Relaxed point defects in ScZr4N4 (I4/m)

Each is one defect in a periodic cell, named by the atoms that it adds and removes. Nearby atoms may have rearranged, and its site needn't be the most stable one. Unless it was free, the lattice is the bulk crystal's, which may come from another functional.

One N vacancy (N31Sc8Zr32), relaxed in r2SCAN:
71
Lattice="-7.264 7.264 0 7.264 0 9.1443 14.528 14.528 18.2886" pbc="T T T"
N -1.467 4.346 2.307
Zr -4.99 8.064 2.282
Zr 1.365 2.824 4.565
N 0.723 5.091 4.593
N -2.168 6.551 4.573
Sc 0 7.271 4.583
Zr -2.829 8.626 4.574
N 2.919 5.811 6.85
N -1.467 11.61 6.837
N 4.35 1.46 6.858
Sc 3.64 3.635 6.869
Zr 0.803 4.991 6.863
Zr 2.274 8.064 6.863
Zr -0.79 9.543 6.878
N 6.535 2.138 9.144
Zr 5.866 4.437 9.144
Zr 2.841 5.89 9.144
N 5.094 6.562 9.144
N 2.169 7.97 9.144
Zr 4.432 8.636 9.144
Zr 1.373 10.027 9.144
N 8.735 2.905 11.432
Zr 5.036 6.449 11.419
N 4.361 8.721 11.436
Zr 6.463 9.535 11.428
Sc 3.614 10.903 11.404
N 5.798 11.616 11.431
N 2.892 13.064 11.429
Zr 2.25 15.323 11.42
Zr 8.064 4.996 11.487
Zr 10.099 5.896 13.712
N 9.441 7.979 13.716
N 6.535 9.434 13.72
Zr 8.629 10.088 13.723
Zr 5.897 11.706 13.716
N 7.987 12.355 13.696
N 5.096 13.815 13.716
Zr 4.435 15.89 13.715
Zr 8.064 12.26 15.946
Zr 12.3 6.449 16.014
N 11.625 8.721 15.997
N 8.735 10.169 16.001
Sc 10.878 10.903 16.029
N 10.156 13.064 16.004
Zr 9.514 15.323 16.013
Zr 6.463 16.799 16.005
N 5.798 18.88 16.002
Sc 14.505 7.322 18.289
N 13.799 9.449 18.289
Zr 13.167 11.689 18.289
Zr 10.139 13.186 18.289
N 12.355 13.811 18.289
Sc 14.517 14.512 18.289
N 9.423 15.258 18.289
Zr 11.692 15.899 18.289
Zr 8.634 17.367 18.289
N 7.987 19.63 18.289
N 15.992 10.177 20.582
Zr 15.331 12.255 20.57
Zr 12.244 13.719 20.569
N 11.614 15.988 20.575
Zr 13.738 16.807 20.555
Sc 10.904 18.163 20.564
N 10.183 20.339 20.583
Zr 17.363 13.16 22.866
Sc 14.528 14.535 22.85
N 16.705 15.243 22.861
N 13.799 16.698 22.857
Zr 13.161 18.969 22.861
N 15.992 17.441 25.14
Zr 19.508 13.719 25.153
